Relaxed structures: Im-3m Na(100) on P42/mnm FeF2(110)

5 cells of Na(100) on 4 of FeF2(110), with [012] along [1-12]; the film is strained by +0.7% and −1.3% in the plane and +0.8% along its normal. The learned potential PET-MAD placed the film on the substrate, for up to three pairs of terminations. DFT then relaxed up to 6 Å on each side of the interface, with the rest of the substrate held and the rest of the film rigid, and the same atoms of each slab alone.

The strained slab of Im-3m Na(100) alone (Na30), relaxed in r2SCAN+rVV10:
30
Lattice="6.6611 6.5312 0 -6.6611 6.5312 0 0 0 24" pbc="T T F"
Na 1.649 3.206 6.719
Na -2.347 4.512 6.719
Na 2.981 7.124 6.719
Na -1.015 8.431 6.719
Na 0.317 12.349 6.719
Na -1.022 1.9 8.887
Na 4.307 4.512 8.887
Na 0.311 5.818 8.887
Na -3.686 7.124 8.887
Na 1.643 9.737 8.887
Na 1.64 3.206 10.969
Na -2.356 4.512 10.969
Na 2.972 7.124 10.969
Na -1.024 8.431 10.969
Na 0.308 12.349 10.969
Na -1.024 1.902 13.065
Na 4.305 4.514 13.065
Na 0.309 5.82 13.065
Na -3.688 7.127 13.065
Na 1.641 9.739 13.065
Na 1.632 3.197 15.158
Na -2.364 4.503 15.158
Na 2.965 7.116 15.158
Na -1.032 8.422 15.158
Na 0.3 12.341 15.158
Na -1.03 1.894 17.281
Na 4.299 4.506 17.281
Na 0.303 5.813 17.281
Na -3.694 7.119 17.281
Na 1.635 9.731 17.281
